Relaxed crystal structures

CdI2 (P63mc), relaxed in r2SCAN+rVV10:
{"group": "P6_3mc", "cell": {"a": 4.246, "c": 13.788}, "sites": [["Cd", "2b", "1/3", "2/3", 0], ["I", "2a", 0, 0, 0.1248], ["I", "2b", "1/3", "2/3", 0.3753]]}

CdC6I2 (P63mc), relaxed in r2SCAN+rVV10:
{"group": "P6_3mc", "cell": {"a": 4.251, "c": 21.22}, "sites": [["Cd", "2b", "1/3", "2/3", 0], ["I", "2a", 0, 0, 0.081], ["I", "2b", "1/3", "2/3", 0.419], ["C", "12d", 0.3334, 0.0001, 0.25]]}

CdTl2C6Se2 (P63mc), relaxed in r2SCAN+rVV10:
{"group": "P6_3mc", "cell": {"a": 4.233, "c": 27.104}, "sites": [["Cd", "2b", "1/3", "2/3", 0], ["Se", "2a", 0, 0, 0.4441], ["Se", "2b", "1/3", "2/3", 0.5559], ["Tl", "2a", 0, 0, 0.122], ["Tl", "2b", "1/3", "2/3", 0.378], ["C", "12d", 0.3334, 0, 0.25]]}

CdCl2 (P63mc), relaxed in r2SCAN+rVV10:
{"group": "P6_3mc", "cell": {"a": 3.831, "c": 11.638}, "sites": [["Cd", "2b", "1/3", "2/3", 0], ["Cl", "2a", 0, 0, 0.1234], ["Cl", "2b", "1/3", "2/3", 0.3765]]}

ZrNCl (R-3m), relaxed in r2SCAN+rVV10:
{"group": "R-3m", "cell": {"a": 3.605, "c": 27.67}, "sites": [["Zr", "6c", 0, 0, 0.1193], ["N", "6c", 0, 0, 0.1976], ["Cl", "6c", 0, 0, 0.3876]]}

CdZr2N2Cl4 (P63mc), relaxed in r2SCAN+rVV10:
{"group": "P6_3mc", "cell": {"a": 3.646, "c": 30.466}, "sites": [["Cd", "2b", "1/3", "2/3", 0], ["Cl", "2a", 0, 0, 0.4496], ["Cl", "2b", "1/3", "2/3", 0.5504], ["Cl", "2b", "1/3", "2/3", 0.1489], ["Cl", "2b", "1/3", "2/3", 0.351], ["Zr", "2a", 0, 0, 0.2075], ["N", "2a", 0, 0, 0.2779], ["Zr", "2b", "1/3", "2/3", 0.7924], ["N", "2b", "1/3", "2/3", 0.722]]}

CdSi4P4Cl2 (P63mc), relaxed in r2SCAN+rVV10:
{"group": "P6_3mc", "cell": {"a": 3.557, "c": 43.287}, "sites": [["Cd", "2b", "1/3", "2/3", 0], ["Cl", "2a", 0, 0, 0.4634], ["Cl", "2b", "1/3", "2/3", 0.5366], ["P", "2b", "1/3", "2/3", 0.1118], ["Si", "2b", "1/3", "2/3", 0.6345], ["Si", "2b", "1/3", "2/3", 0.6891], ["P", "2b", "1/3", "2/3", 0.2119], ["P", "2b", "1/3", "2/3", 0.7881], ["Si", "2a", 0, 0, 0.3108], ["Si", "2a", 0, 0, 0.3654], ["P", "2b", "1/3", "2/3", 0.8882]]}

CdS (P63mc), relaxed in r2SCAN+rVV10:
{"group": "P6_3mc", "cell": {"a": 4.146, "c": 6.73}, "sites": [["Cd", "2b", "1/3", "2/3", 0], ["S", "2b", "1/3", "2/3", 0.3773]]}

CdSi4P4Cl2 (P312), relaxed in r2SCAN+rVV10:
{"group": "P312", "cell": {"a": 6.974, "c": 34.973}, "sites": [["Cd", "2g", 0, 0, 0.079], ["Cd", "2h", "1/3", "2/3", 0.079], ["Cd", "2i", "2/3", "1/3", 0.0785], ["Cl", "6l", 0.3322, -0.0012, 0.0407], ["Cl", "6l", 0.6667, 0.0022, 0.117], ["P", "6l", 0.165, 0.3333, 0.2159], ["P", "2i", "2/3", "1/3", 0.2154], ["Si", "6l", 0.3339, 0.1683, 0.2446], ["Si", "2h", "1/3", "2/3", 0.2448], ["Si", "6l", 0.3337, 0.1675, 0.3122], ["Si", "2h", "1/3", "2/3", 0.3123], ["P", "6l", 0.166, 0.3331, 0.3411], ["P", "2i", "2/3", "1/3", 0.3413], ["P", "6l", 0.3333, 0.1667, 0.4373], ["P", "2h", "1/3", "2/3", 0.4373], ["Si", "6l", 0.1667, 0.3333, 0.4662], ["Si", "2i", "2/3", "1/3", 0.4662]]}

CdSi4P4Cl2 (P-3m1), relaxed in r2SCAN+rVV10:
{"group": "P-3m1", "cell": {"a": 3.556, "c": 43.281}, "sites": [["Cl", "2d", "1/3", "2/3", 0.0352], ["Cd", "2c", 0, 0, 0.0718], ["Cl", "2d", "1/3", "2/3", 0.8915], ["P", "2d", "1/3", "2/3", 0.1839], ["Si", "2d", "1/3", "2/3", 0.7934], ["Si", "2d", "1/3", "2/3", 0.7388], ["P", "2d", "1/3", "2/3", 0.284], ["P", "2d", "1/3", "2/3", 0.6387], ["Si", "2d", "1/3", "2/3", 0.384], ["Si", "2d", "1/3", "2/3", 0.4386], ["P", "2d", "1/3", "2/3", 0.5386]]}
